Relaxed point defects in CsBGe4Se10 (I-4)

Each is one defect in a periodic cell, named by the atoms that it adds and removes. Nearby atoms may have rearranged, and its site needn't be the most stable one. Unless it was free, the lattice is the bulk crystal's, which may come from another functional.

Se in place of one B atom (B2Cs3Ge12Se31, charge +1), relaxed in r2SCAN+rVV10:
48
Lattice="4.4353 4.4353 7.0825 -8.8707 8.8707 0 -13.306 -4.4353 7.0825" pbc="T T T"
Ge -10.438 8.007 1.295
Se -8.709 8.682 2.731
Se -11.835 6.874 2.798
Se -5.896 2.238 2.945
Se -4.288 0.188 3.376
Se -13.566 4.33 4.221
Se -3.967 4.632 4.431
Se -5.974 7.986 4.501
Se -5.996 -0.905 4.625
Se -11.919 0.754 4.616
Se -2.564 1.224 4.753
Ge -12.811 2.618 5.703
Ge -13.918 6.082 5.764
Ge -5.029 6.275 5.775
Ge -3.589 2.968 6.049
Se -10.827 3.249 6.843
Se -19.581 3.29 6.82
Se -7 5.459 6.832
Se -14.595 1.858 7.035
Se -15.865 5.672 7.043
Se -12.118 6.917 7.035
Se -5.451 10.59 7.037
Se -12.244 -1.954 7.082
Cs -8.998 0.054 7.241
Se 1.84 5.367 7.171
Se -3.467 7.271 7.229
Se -5.328 1.966 7.286
Cs -8.7 8.772 7.291
Se -1.749 3.618 7.44
Ge -15.108 3.787 8.302
Ge -20.401 4.99 8.26
Ge -11.596 4.954 8.29
Ge -6.194 3.884 8.418
Ge -2.843 5.441 8.581
Se -16.925 2.874 9.447
Se -18.614 5.936 9.435
Se -7.963 2.821 9.544
Se -9.813 5.819 9.536
Se -13.333 4.345 9.763
Se -4.637 4.785 9.963
B -17.743 4.419 10.518
B -8.966 4.276 10.606
Se -9.101 -0.09 11.346
Se -16.171 5.316 11.48
Se -10.527 3.364 11.607
Ge -17.09 7.074 12.721
Ge -9.604 1.622 12.892
Cs -13.379 4.348 14.031

Se in place of one Ge atom (B3Cs3Ge11Se31, charge +2), loosely relaxed in r2SCAN+rVV10:
48
Lattice="4.4353 4.4353 7.0825 -8.8707 8.8707 0 -13.306 -4.4353 7.0825" pbc="T T T"
Ge -1.789 -0.275 1.57
Se -12.496 7.345 2.301
Se -5.407 1.487 2.545
B -4.568 -0.152 3.421
Se -1.011 0.827 3.622
B -4.525 8.871 3.561
Se -4.306 4.406 4.139
Se -13.497 4.098 4.285
Se -6.057 7.897 4.494
Se -5.962 -1.063 4.585
Se -11.974 0.496 4.801
Se -3.054 0.56 4.791
Ge -3.762 2.762 5.728
Ge -13.869 5.965 5.729
Ge -5.038 6.106 5.675
Ge -12.825 2.487 5.908
Se -19.401 3.827 6.48
Se -11.951 -1.475 6.593
Se -6.971 5.425 6.872
Se -11.961 6.766 6.88
Se -10.814 3.033 7.031
Se -1.821 3.23 6.984
Se -15.816 5.507 7.02
Se -3.254 6.939 7.004
Se -5.47 1.814 7.056
Cs -8.61 -0.043 7.179
Se 2.018 5.993 7.301
Cs -8.343 8.809 7.336
Se -14.468 1.761 7.421
Se -4.946 11.185 7.867
Se -20.368 5.156 8.225
Ge -6.129 3.737 8.312
Ge -11.508 4.922 8.289
Ge -2.704 5.02 8.302
Ge -15.009 3.832 8.473
Se -9.606 5.781 9.381
Se -7.873 2.717 9.529
Se -18.563 5.988 9.499
Se -16.8 2.95 9.7
Se -4.444 4.447 9.807
Se -13.276 4.655 9.854
B -8.937 4.196 10.492
Se -10.563 3.377 11.393
Se -9.356 -0.07 11.497
Se -16.373 5.416 11.762
Ge -9.517 1.88 12.831
Ge -17.097 7.336 12.936
Cs -13.429 4.706 14.06

Se in place of one Ge atom (B3Cs3Ge11Se31, charge +1, atomic moments summing to 0.7 μB), loosely relaxed in r2SCAN+rVV10:
48
Lattice="4.4353 4.4353 7.0825 -8.8707 8.8707 0 -13.306 -4.4353 7.0825" pbc="T T T"
Ge -10.558 8.475 1.459
Se -12.323 7.343 2.496
Se -5.326 1.49 2.571
Se -9.136 9.609 3.01
B -4.594 8.84 3.512
B -4.415 -0.069 3.557
Se -13.418 4.144 4.336
Se -4.315 4.432 4.277
Se -5.92 -1.031 4.566
Se -6.05 7.908 4.588
Se -2.902 0.78 4.708
Se -11.991 0.479 4.873
Ge -13.852 6.031 5.744
Ge -3.749 2.715 5.8
Ge -5.01 6.143 5.771
Ge -12.813 2.495 5.937
Se -19.382 3.593 6.477
Se -12.091 -1.555 6.732
Se -15.826 5.536 6.985
Se -6.943 5.525 7.007
Se -11.977 6.82 6.951
Se -5.502 1.87 7.141
Se -10.826 3.05 7.098
Se -1.836 3.257 7.094
Se 1.882 5.753 7.142
Se -3.261 6.975 7.139
Cs -8.622 -0.044 7.176
Cs -8.572 8.96 7.168
Se -14.515 1.781 7.387
Se -5.129 10.998 7.519
Ge -11.542 4.951 8.338
Se -20.598 5.112 8.3
Ge -15.075 3.84 8.442
Ge -6.13 3.788 8.396
Ge -2.685 5.04 8.415
Se -9.65 5.818 9.455
Se -18.742 5.963 9.541
Se -7.888 2.764 9.583
Se -16.918 2.932 9.58
Se -4.444 4.478 9.914
Se -13.342 4.621 9.869
B -8.963 4.227 10.554
Se -9.227 -0.026 11.384
Se -10.605 3.4 11.419
Se -16.361 5.45 11.494
Ge -9.598 1.824 12.801
Ge -17.051 7.289 12.806
Cs -13.449 4.603 14.01

Cs in place of one Se atom (B3Cs4Ge12Se29, charge +1), loosely relaxed in r2SCAN+rVV10:
48
Lattice="4.4353 4.4353 7.0825 -8.8707 8.8707 0 -13.306 -4.4353 7.0825" pbc="T T T"
Ge -10.267 8.317 1.215
Ge -7.759 9.218 1.164
Se -5.054 1.488 2.552
Se -11.831 7.364 2.722
B -4.796 8.77 3.422
B -4.063 -0.01 3.599
Cs 0.126 4.444 3.659
Se -13.163 4.307 4.324
Se -4.16 4.454 4.391
Se -5.651 -0.933 4.526
Se -11.843 0.727 4.673
Se -2.592 0.95 4.673
Se -6.044 7.811 4.718
Ge -12.75 2.541 5.849
Ge -13.812 6.077 5.757
Ge -3.604 2.695 5.881
Ge -4.906 6.13 5.899
Se -19.927 3.237 6.834
Se -15.863 5.553 6.86
Se -12.299 -2.018 7.038
Cs -8.664 0.01 6.96
Se -5.774 10.779 6.951
Se -14.64 1.803 7.098
Se -1.668 3.288 7.142
Se -6.826 5.476 7.131
Se -5.345 1.842 7.232
Se -10.862 2.991 7.225
Se 1.844 5.628 7.155
Se -12.122 6.824 7.213
Se -3.159 6.984 7.276
Cs -8.841 8.77 7.481
Ge -15.237 3.784 8.295
Ge -11.627 4.866 8.445
Ge -6.009 3.751 8.506
Ge -2.497 5.043 8.512
Se -17.186 2.906 9.311
Se -9.784 5.818 9.549
Se -7.848 2.798 9.63
Se -19.403 5.727 9.677
Se -13.486 4.268 9.856
Se -4.249 4.376 9.986
B -8.875 4.312 10.603
Se -9.259 -0.018 11.208
Se -16.512 5.415 11.211
Se -10.517 3.477 11.529
Ge -17.37 7.082 12.602
Ge -9.669 1.718 12.787
Cs -13.493 4.604 13.748

Cs in place of one Se atom (B3Cs4Ge12Se29, charge +3), loosely relaxed in r2SCAN+rVV10:
48
Lattice="4.4353 4.4353 7.0825 -8.8707 8.8707 0 -13.306 -4.4353 7.0825" pbc="T T T"
Se -1.757 1.365 0.577
Se -7.363 7.341 0.819
Se -5.217 1.449 2.398
Se -12.328 7.223 2.529
B -4.353 -0.036 3.51
B -4.46 8.747 3.558
Cs -0.65 5.062 3.816
Se -13.141 4.315 4.338
Se -4.503 4.327 4.28
Se -5.86 -1.031 4.489
Se -2.821 0.854 4.545
Se -6.031 7.873 4.533
Se -11.821 0.75 4.652
Ge -3.79 2.622 5.781
Ge -13.878 6.05 5.769
Ge -5.072 6.093 5.783
Ge -12.689 2.575 5.873
Se -6.225 10.674 6.472
Se -11.594 -1.925 6.639
Cs -8.554 0.293 6.599
Se -1.819 3.224 6.988
Se -15.886 5.551 6.954
Se -3.171 6.894 6.97
Se -14.568 1.815 7.116
Se -6.983 5.512 7.051
Se -12.192 6.853 7.205
Se -5.402 1.798 7.293
Se -10.833 3.042 7.267
Cs -9.11 8.638 7.495
Ge -19.944 5.107 7.937
Ge -6.577 12.419 7.944
Ge -15.101 3.8 8.323
Ge -2.648 5.003 8.333
Ge -6.121 3.78 8.415
Ge -11.616 4.927 8.457
Se -16.879 2.844 9.543
Se -7.979 2.847 9.543
Se -18.559 5.898 9.55
Se -9.893 5.874 9.733
Se -13.424 4.359 9.901
Se -4.393 4.53 9.856
B -8.905 4.332 10.639
Se -8.58 -0.086 11.383
Se -10.385 3.363 11.724
Se -16.265 5.23 11.743
Ge -9.218 1.677 12.798
Ge -17.354 6.969 12.852
Cs -13.421 4.621 14.101

Cs in place of one Se atom (B3Cs4Ge12Se29, charge -1), relaxed in r2SCAN+rVV10:
48
Lattice="4.4353 4.4353 7.0825 -8.8707 8.8707 0 -13.306 -4.4353 7.0825" pbc="T T T"
Ge -10.543 8.411 1.553
Ge -7.407 9.206 1.708
Se -12.673 7.346 2.235
Se -5.495 1.5 2.463
B -4.53 -0.065 3.422
Cs 0.808 3.399 4.233
Se -4.344 4.359 4.167
Se -13.072 4.491 4.271
Se -2.917 0.828 4.399
Se -6.01 7.888 4.446
Se -11.722 0.924 4.513
Se -5.974 -0.88 4.648
Ge -5.057 6.102 5.623
Ge -3.871 2.572 5.665
Ge -12.666 2.683 5.76
Ge -13.853 6.182 5.753
Se -5.747 1.807 6.926
Se -6.986 5.504 6.879
Se -3.223 6.846 6.928
Se -14.493 1.888 7.048
Se -1.967 3.023 7.031
Se -15.797 5.58 6.973
Se 1.73 5.659 6.996
Cs -9.029 -0.225 7.088
Se -10.763 3.163 7.108
Se -19.673 3.279 7.065
Se -12.062 6.945 7.12
Se -5.755 10.868 7.081
Se -12.29 -1.969 7.43
Cs -8.672 8.715 7.45
Ge -6.215 3.728 8.249
Ge -15.033 3.812 8.348
Ge -2.726 4.939 8.25
Ge -11.543 5.001 8.388
Se -16.82 2.9 9.537
Se -7.98 2.87 9.535
Se -18.597 5.914 9.483
Se -9.765 5.94 9.59
Se -4.469 4.327 9.727
Se -13.308 4.417 9.858
B -8.831 4.41 10.613
B -17.741 4.454 10.591
Se -8.9 0.046 11.488
Se -10.336 3.555 11.7
Se -16.268 5.265 11.749
Ge -9.536 1.773 13.038
Ge -17.157 7.102 12.953
Cs -13.368 4.525 14.082

Cs in place of one Se atom (B3Cs4Ge12Se29, charge -3), loosely relaxed in r2SCAN+rVV10:
48
Lattice="4.4353 4.4353 7.0825 -8.8707 8.8707 0 -13.306 -4.4353 7.0825" pbc="T T T"
Cs -4.567 4.414 0.384
Ge -10.401 8.444 1.737
Se -12.524 7.28 2.352
Se -5.374 1.41 2.642
B -4.432 -0.183 3.575
Se -3.785 4.135 4.143
Se -13.279 4.388 4.285
Se -6.489 8.472 4.251
Se -11.861 0.943 4.441
Cs 0.882 3.219 4.375
Se -6 -0.991 4.637
Se -2.845 0.519 4.721
Ge -4.751 6.303 5.23
Ge -3.677 2.483 5.746
Ge -12.856 2.603 5.783
Ge -13.963 6.088 5.8
Se -6.767 5.533 6.621
Cs -8.966 -0.066 6.74
Se -5.649 1.84 6.952
Se -2.933 6.724 6.963
Se -12.148 -1.736 7.119
Se -14.738 1.873 7.052
Se -19.629 3.249 7.095
Se -15.899 5.643 7.087
Se 1.899 5.687 7.117
Se -12.091 6.835 7.057
Se -10.959 3.035 7.156
Se -5.671 10.941 7.235
Se -1.867 2.837 7.278
Cs -8.476 8.603 7.389
Ge -6.185 3.856 8.114
Ge -2.577 4.889 8.331
Ge -15.258 3.783 8.412
Ge -11.713 4.923 8.398
Ge -20.649 4.976 8.701
Se -18.523 6.159 9.185
Se -7.993 2.94 9.38
Se -9.908 5.91 9.524
Se -17.099 2.991 9.621
Se -4.481 4.384 9.699
Se -13.468 4.34 9.889
B -8.928 4.393 10.51
B -18.057 4.727 10.547
Se -8.915 0.036 11.496
Se -10.427 3.481 11.562
Se -16.469 5.273 11.754
Ge -9.471 1.841 12.982
Ge -17.138 7.144 13.007

Cs in place of one Se atom (B3Cs4Ge12Se29, charge +2, atomic moments summing to 0.6 μB), loosely relaxed in r2SCAN+rVV10:
48
Lattice="4.4353 4.4353 7.0825 -8.8707 8.8707 0 -13.306 -4.4353 7.0825" pbc="T T T"
Se -7.223 7.272 0.716
Ge -10.724 8.122 1.155
Se -5.275 1.452 2.419
Se -12.485 7.225 2.41
B -4.409 -0.09 3.482
B -4.433 8.733 3.559
Cs -0.447 5.124 4.026
Se -4.35 4.273 4.249
Se -13.132 4.371 4.33
Se -2.829 0.77 4.494
Se -5.998 7.805 4.485
Se -5.917 -0.972 4.566
Se -11.738 0.805 4.625
Ge -5.008 6.041 5.701
Ge -3.753 2.53 5.752
Ge -12.638 2.617 5.834
Ge -13.869 6.103 5.762
Se -6.299 10.859 6.52
Cs -8.697 0.062 6.853
Se -6.92 5.438 6.947
Se -3.118 6.819 6.914
Cs -17.786 0.188 7.03
Se -1.825 3.117 7.019
Se -15.845 5.508 6.956
Se -12.031 -1.922 7.055
Se -14.447 1.826 7.174
Se -5.472 1.76 7.182
Se -10.768 3.139 7.197
Se 1.959 5.808 7.215
Se -12.183 6.898 7.213
Cs -8.944 8.572 7.272
Ge -20.087 5.069 8.081
Ge -2.628 4.948 8.314
Ge -6.094 3.731 8.364
Ge -15.032 3.806 8.359
Ge -11.55 4.983 8.451
Se -7.928 2.853 9.547
Se -16.807 2.838 9.568
Se -18.576 5.884 9.578
Se -9.77 5.918 9.657
Se -4.391 4.494 9.814
Se -13.355 4.426 9.912
B -8.815 4.378 10.614
Se -8.54 0.014 11.47
Se -10.351 3.48 11.667
Se -16.295 5.268 11.766
Ge -9.488 1.682 12.86
Ge -17.461 6.983 12.859

Cs in place of one Se atom (B3Cs4Ge12Se29, charge -2, atomic moments summing to 0.7 μB), loosely relaxed in r2SCAN+rVV10:
48
Lattice="4.4353 4.4353 7.0825 -8.8707 8.8707 0 -13.306 -4.4353 7.0825" pbc="T T T"
Cs -4.563 4.478 0.25
Ge -10.48 8.39 1.526
Ge -7.397 9.365 1.764
Se -12.532 7.301 2.346
Se -5.396 1.451 2.61
B -4.43 -0.129 3.537
Cs 0.796 3.432 4.185
Se -4.008 4.275 4.157
Se -13.187 4.389 4.289
Se -6.267 8.129 4.258
Se -11.793 0.898 4.492
Se -5.952 -0.978 4.638
Se -2.835 0.659 4.61
Ge -4.88 6.289 5.421
Ge -3.735 2.557 5.709
Ge -12.753 2.607 5.791
Ge -13.887 6.097 5.786
Se -6.85 5.562 6.734
Cs -8.981 -0.179 6.817
Se -5.655 1.856 6.949
Se 1.746 5.674 7.025
Se -3.035 6.851 7.016
Se -5.874 10.882 7.011
Se -14.609 1.845 7.072
Se -15.824 5.598 7.055
Se -12.042 6.854 7.077
Se -1.877 2.982 7.158
Se -10.85 3.055 7.152
Se -19.816 3.226 7.202
Se -12.287 -1.858 7.323
Cs -8.669 8.664 7.397
Ge -6.178 3.837 8.169
Ge -2.618 4.957 8.313
Ge -15.121 3.775 8.389
Ge -11.616 4.931 8.397
Se -18.522 6.067 9.286
Se -7.96 2.912 9.432
Se -16.958 2.955 9.571
Se -9.828 5.905 9.551
Se -4.46 4.389 9.716
Se -13.371 4.351 9.888
B -17.898 4.598 10.528
B -8.873 4.38 10.554
Se -8.892 0.06 11.487
Se -10.389 3.508 11.614
Se -16.389 5.258 11.763
Ge -9.547 1.797 13.013
Ge -17.23 7.105 12.964

B in place of one Se atom (B4Cs3Ge12Se29, charge +1), loosely relaxed in r2SCAN+rVV10:
48
Lattice="4.4353 4.4353 7.0825 -8.8707 8.8707 0 -13.306 -4.4353 7.0825" pbc="T T T"
Ge -10.496 8.222 1.354
Se -5.375 1.515 2.363
Se -12.401 7.343 2.407
Se -8.753 8.45 2.938
B -4.442 0.007 3.428
Se -4.617 4.475 4.156
Se -13.302 4.526 4.309
Se -2.942 0.964 4.442
Se -5.97 -0.857 4.507
Se -11.761 1.092 4.45
Se -5.724 8.311 4.775
Ge -3.928 2.726 5.634
Ge -5.139 6.145 5.725
Ge -12.79 2.742 5.777
Ge -13.978 6.242 5.778
Cs -8.9 0.143 6.721
Se -1.972 3.345 6.825
Se -14.717 1.933 6.954
Se -5.719 1.95 6.972
Se -15.972 5.706 6.998
Se -7.082 5.671 6.989
Se -5.622 10.837 6.958
Se -19.585 3.041 7.116
Se -10.879 3.244 7.092
Se -3.401 6.967 7.101
Cs -9.053 8.905 7.215
Se 2.181 5.762 7.322
Se -12.293 6.995 7.26
Se -11.791 -2.092 7.582
Ge -15.162 3.88 8.237
Ge -6.258 3.857 8.291
Ge -2.757 5.015 8.297
Ge -11.686 5.016 8.426
Ge -20.229 4.678 8.662
Se -8.065 2.988 9.506
Se -16.994 3.03 9.598
Se -9.975 5.974 9.708
Se -13.428 4.216 9.835
Se -4.467 4.31 9.776
B -18.598 4.468 9.873
B -8.861 4.502 10.645
B -17.363 4.752 10.818
Se -15.884 5.788 11.449
Se -8.585 0.249 11.512
Se -10.167 3.596 11.945
Ge -17.055 7.262 12.873
Ge -9.168 1.836 13.165
Cs -13.383 4.169 13.815

B in place of one Se atom (B4Cs3Ge12Se29, charge -1), loosely relaxed in r2SCAN+rVV10:
48
Lattice="4.4353 4.4353 7.0825 -8.8707 8.8707 0 -13.306 -4.4353 7.0825" pbc="T T T"
Ge -10.458 8.236 1.346
Se -5.302 1.518 2.647
Se -12.273 7.382 2.586
Se -8.604 8.77 2.697
B -4.542 8.826 3.587
B -4.34 -0.01 3.661
Se -12.961 4.554 4.275
Se -4.287 4.558 4.357
Se -2.8 0.958 4.633
Se -5.843 -0.966 4.719
Se -11.919 0.829 4.708
Se -6.019 7.953 4.672
Ge -12.874 2.729 5.742
Ge -3.715 2.772 5.817
Ge -4.999 6.237 5.883
Ge -13.827 6.065 5.953
Cs -8.772 0.508 6.52
Se -14.995 2.511 6.766
Se -19.677 2.953 6.827
Se -11.82 -2.2 6.876
Se -11.813 6.938 6.914
Se -5.499 1.934 7.135
Se -1.799 3.31 7.118
Se -6.932 5.618 7.139
Se 2.063 5.619 7.144
Se -5.689 10.71 7.117
Se -3.225 6.998 7.285
Se -11.118 3.03 7.351
Cs -8.848 8.888 7.491
Ge -15.187 4.706 7.823
Se -17.03 6.222 8.036
Ge -20.088 4.782 8.259
Ge -6.137 3.818 8.441
Ge -11.641 5.104 8.389
Ge -2.644 5.04 8.497
Se -17.14 3.106 9.142
B -18.203 4.942 9.135
Se -7.948 2.866 9.588
Se -13.632 4.927 9.648
Se -9.847 5.897 9.682
Se -4.379 4.32 9.952
B -8.925 4.351 10.65
Se -9.039 -0.229 11.271
Se -10.397 3.341 11.652
Se -16.283 5.076 11.708
Ge -9.36 1.565 12.822
Ge -17.209 6.936 12.761
Cs -13.224 4.34 14.076

B in place of one Se atom (B4Cs3Ge12Se29, charge -3), loosely relaxed in r2SCAN+rVV10:
48
Lattice="4.4353 4.4353 7.0825 -8.8707 8.8707 0 -13.306 -4.4353 7.0825" pbc="T T T"
Cs -4.578 4.486 0.354
Ge -1.771 -0.363 1.25
Se -12.376 7.369 2.438
Se -5.386 1.446 2.714
Se -8.856 8.89 2.743
B -4.417 -0.113 3.646
Se -3.878 4.144 4.276
Se -6.139 8.726 4.347
Se -13.299 4.404 4.379
Se -11.73 1.002 4.479
Se -6 -1.032 4.608
Se -2.893 0.567 4.844
Ge -4.764 6.238 5.369
Ge -12.726 2.623 5.833
Ge -3.72 2.507 5.89
Ge -13.944 6.119 5.869
Se -19.831 3.814 6.633
Se -6.776 5.581 6.789
Se 1.907 5.872 7.049
Se -2.974 6.759 7.045
Cs -8.611 8.792 6.964
Cs -8.941 -0.074 7.087
Se -14.603 1.852 7.073
Se -5.686 1.864 7.088
Se -5.648 11 7.064
Se -10.83 3.125 7.168
Se -15.84 5.584 7.183
Se -12.111 6.871 7.169
Se -1.885 2.898 7.369
Se -12.278 -1.498 7.498
Ge -6.216 3.872 8.267
Ge -2.606 4.923 8.419
Ge -15.082 3.724 8.466
Ge -11.6 4.956 8.479
Ge -20.336 5.4 8.522
Se -9.789 5.974 9.54
Se -7.995 2.944 9.552
Se -16.966 2.968 9.623
Se -4.485 4.437 9.816
Se -13.31 4.26 9.965
B -18.822 5.755 10.002
B -17.629 4.702 10.533
Se -9.841 -1.139 10.551
B -8.877 4.472 10.63
Se -10.315 3.661 11.804
Se -16.176 5.328 11.833
Ge -17.319 7.282 12.545
Ge -9.226 1.718 12.864

B in place of one Se atom (B4Cs3Ge12Se29, charge -2, atomic moments summing to 0.7 μB), loosely relaxed in r2SCAN+rVV10:
48
Lattice="4.4353 4.4353 7.0825 -8.8707 8.8707 0 -13.306 -4.4353 7.0825" pbc="T T T"
Ge -10.505 8.254 1.311
Se -5.267 1.551 2.564
Se -12.298 7.39 2.561
Se -8.663 8.806 2.665
B -4.332 0.027 3.618
B -4.631 8.788 3.658
Se -12.985 4.533 4.247
Se -4.331 4.527 4.357
Se -11.849 0.855 4.626
Se -2.771 0.986 4.571
Se -5.805 -0.905 4.701
Se -6.103 7.865 4.693
Ge -12.883 2.7 5.721
Ge -3.699 2.75 5.801
Ge -5.03 6.188 5.907
Ge -13.852 6.072 5.958
Cs -8.799 0.466 6.512
Se -14.894 2.346 6.793
Se -11.803 -2.166 6.88
Se -19.706 2.938 6.912
Se -11.76 6.93 6.872
Se -5.481 1.89 7.113
Se -1.775 3.286 7.091
Se 2.058 5.644 7.099
Se -5.732 10.743 7.075
Se -6.921 5.581 7.216
Se -3.211 6.969 7.242
Se -11.093 3.056 7.298
Cs -8.842 8.852 7.563
Ge -15.364 4.724 7.915
Ge -20.098 4.834 8.289
Ge -11.645 5.108 8.374
Ge -6.088 3.756 8.456
Ge -2.614 5.027 8.47
Se -17.166 6.533 8.458
Se -17.204 3.171 9.15
B -18.272 5.057 9.266
Se -7.889 2.806 9.601
Se -9.774 5.854 9.606
Se -13.596 4.966 9.675
Se -4.31 4.252 9.945
B -8.861 4.333 10.616
Se -8.975 -0.234 11.254
Se -10.34 3.335 11.612
Se -16.352 4.985 11.804
Ge -9.325 1.563 12.805
Ge -17.198 6.929 12.768
Cs -13.167 4.412 13.813

B in place of one Se atom (B4Cs3Ge12Se29, charge -4, atomic moments summing to 0.7 μB), loosely relaxed in r2SCAN+rVV10:
48
Lattice="4.4353 4.4353 7.0825 -8.8707 8.8707 0 -13.306 -4.4353 7.0825" pbc="T T T"
Cs -4.709 4.725 0.163
Ge -1.756 -0.434 1.253
Se -12.391 7.33 2.451
Se -5.364 1.431 2.707
Se -8.842 8.788 2.75
B -4.41 -0.137 3.646
Se -3.907 4.154 4.25
Se -13.302 4.377 4.409
Se -6.105 8.732 4.44
Se -11.743 0.973 4.533
Se -5.993 -1.035 4.633
Se -2.891 0.566 4.837
Ge -4.755 6.298 5.355
Ge -3.734 2.517 5.856
Ge -12.743 2.603 5.884
Ge -13.941 6.107 5.898
Se -6.775 5.629 6.808
Se -19.625 3.616 6.875
Cs -8.614 8.856 6.896
Se -5.718 11.057 6.917
Cs -8.968 -0.123 7.025
Se -2.936 6.79 7.037
Se -5.706 1.894 7.063
Se -14.562 1.818 7.193
Se -10.843 3.092 7.223
Se -15.857 5.558 7.17
Se 1.933 5.916 7.173
Se -12.076 6.863 7.159
Se -12.193 -1.711 7.387
Se -1.912 2.9 7.36
Ge -6.219 3.898 8.26
Ge -2.593 4.943 8.404
Ge -15.088 3.74 8.533
Ge -11.608 4.952 8.511
Ge -20.245 5.21 8.518
Se -7.97 2.936 9.561
Se -9.783 5.948 9.577
Se -16.956 2.984 9.703
Se -4.473 4.44 9.804
Se -13.34 4.411 10.03
B -18.839 5.749 9.962
Se -10.025 -1.159 10.322
B -17.621 4.761 10.566
B -8.875 4.433 10.661
Se -10.31 3.59 11.81
Se -16.177 5.511 11.757
Ge -17.345 7.61 12.423
Ge -9.276 1.59 12.878

B in place of one Ge atom (B4Cs3Ge11Se30, charge -1), loosely relaxed in r2SCAN+rVV10:
48
Lattice="4.4353 4.4353 7.0825 -8.8707 8.8707 0 -13.306 -4.4353 7.0825" pbc="T T T"
Ge -10.533 8.316 1.309
Se -5.307 1.519 2.514
Se -12.311 7.358 2.542
Se -8.643 8.973 2.543
B -4.58 8.824 3.405
B -4.378 -0.006 3.56
Se -4.399 4.415 4.338
Se -13.263 4.468 4.341
Se -6.027 7.839 4.49
Se -11.71 0.944 4.609
Se -2.854 0.934 4.57
Se -5.897 -0.865 4.653
Ge -12.671 2.71 5.814
Ge -3.809 2.674 5.82
Ge -13.863 6.201 5.841
Ge -5.008 6.182 5.789
Cs -8.822 8.9 6.725
Se -11.995 -2.211 7.101
Se -14.482 1.918 7.114
Se -5.654 1.904 7.103
Se -10.744 3.241 7.102
Se -1.884 3.213 7.103
Se -19.829 3.366 7.062
Se -15.808 5.664 7.101
Se -6.915 5.657 7.115
Se 1.895 5.718 7.142
Se -3.2 6.976 7.106
Se -5.73 10.784 7.082
Se -12.066 6.976 7.184
Cs -9.017 -0.065 7.485
B -20.49 4.948 8.223
Ge -15.048 3.835 8.401
Ge -6.145 3.829 8.412
Ge -11.532 5.03 8.442
Ge -2.659 5.045 8.393
Se -18.905 5.724 9.308
Se -16.831 2.86 9.559
Se -9.719 5.945 9.61
Se -7.893 2.903 9.672
Se -13.293 4.413 9.906
Se -4.383 4.413 9.888
B -8.808 4.44 10.69
Se -9.182 -0.04 11.346
Se -16.389 5.372 11.53
Se -10.326 3.592 11.775
Ge -17.246 7.153 12.825
Ge -9.462 1.722 12.927
Cs -13.425 4.661 13.95

Ge in place of one Se atom (B3Cs3Ge13Se29, charge -2), loosely relaxed in r2SCAN+rVV10:
48
Lattice="4.4353 4.4353 7.0825 -8.8707 8.8707 0 -13.306 -4.4353 7.0825" pbc="T T T"
Cs -4.292 4.423 0.155
Ge -1.722 -0.439 1.218
Se -12.369 7.468 2.435
Se -5.398 1.555 2.603
Se -8.758 8.88 2.674
B -4.419 0.03 3.596
B -4.194 8.517 3.707
Se -12.843 4.669 4.112
Se -11.797 0.971 4.541
Se -4.454 4.367 4.462
Se -2.856 0.943 4.583
Se -5.905 7.784 4.582
Se -5.843 -0.939 4.683
Ge -12.701 2.877 5.587
Ge -3.82 2.604 5.907
Ge -13.847 6.041 5.935
Ge -5.075 6.085 5.952
Se -19.851 3.723 6.445
Se -14.766 2.359 6.71
Cs -8.937 0.219 6.754
Se -11.74 7.054 6.773
Se 1.99 5.701 6.922
Se -5.663 1.82 7.18
Se -10.963 3.17 7.199
Se -1.906 3.161 7.19
Se -5.578 10.819 7.186
Se -12.177 -1.545 7.328
Se -6.984 5.58 7.257
Se -3.266 6.855 7.271
Cs -8.724 8.91 7.403
Se -16.725 5.779 7.636
Ge -11.53 5.24 8.233
Ge -15.173 4.077 8.313
Ge -20.408 5.283 8.252
Ge -6.213 3.713 8.519
Ge -2.705 4.936 8.548
Ge -18.242 5.546 9.474
Se -9.733 5.995 9.526
Se -16.479 2.658 9.742
Se -8.057 2.854 9.681
Se -13.409 4.922 9.668
Se -4.406 4.144 10.008
Se -9.538 -1.193 10.602
B -8.94 4.482 10.653
Se -10.399 3.671 11.793
Se -16.163 4.989 12.046
Ge -17.283 6.984 12.62
Ge -9.197 1.719 12.668

Ge in place of one Se atom (B3Cs3Ge13Se29, charge -1, atomic moments summing to 0.6 μB), loosely relaxed in r2SCAN+rVV10:
48
Lattice="4.4353 4.4353 7.0825 -8.8707 8.8707 0 -13.306 -4.4353 7.0825" pbc="T T T"
Cs -4.075 4.184 0.21
Ge -10.524 8.259 1.256
Se -12.408 7.464 2.394
Se -5.368 1.561 2.571
Se -8.788 8.879 2.745
B -4.401 0.046 3.582
B -4.191 8.502 3.698
Se -12.782 4.673 4.124
Se -4.506 4.359 4.443
Se -11.808 0.948 4.598
Se -2.844 0.953 4.573
Se -5.889 7.786 4.594
Se -5.822 -0.937 4.653
Ge -12.679 2.894 5.611
Ge -3.809 2.622 5.893
Ge -13.831 6.055 5.921
Ge -5.062 6.076 5.958
Cs -8.866 0.279 6.699
Se -14.773 2.408 6.697
Se 2.181 5.338 6.652
Se -11.732 7.066 6.779
Se -1.876 3.202 7.14
Se -5.599 1.805 7.22
Se -10.95 3.16 7.239
Se -6.983 5.567 7.244
Se -3.258 6.887 7.257
Cs -8.735 8.914 7.398
Se -5.427 10.593 7.399
Se -12.28 -1.413 7.584
Se -16.714 5.835 7.677
Ge -11.516 5.249 8.23
Ge -15.159 4.098 8.325
Ge -20.486 5.285 8.303
Ge -6.169 3.725 8.508
Ge -2.689 4.958 8.512
Ge -18.256 5.495 9.446
Se -9.733 6.011 9.551
Se -16.456 2.659 9.743
Se -8.004 2.864 9.696
Se -13.395 4.949 9.673
Se -4.383 4.203 9.998
B -8.905 4.497 10.637
Se -9.892 -1.356 10.677
Se -10.406 3.623 11.701
Se -16.144 5.076 11.966
Ge -17.488 6.877 12.611
Ge -9.094 1.967 12.861
Se -15.92 8.623 13.172
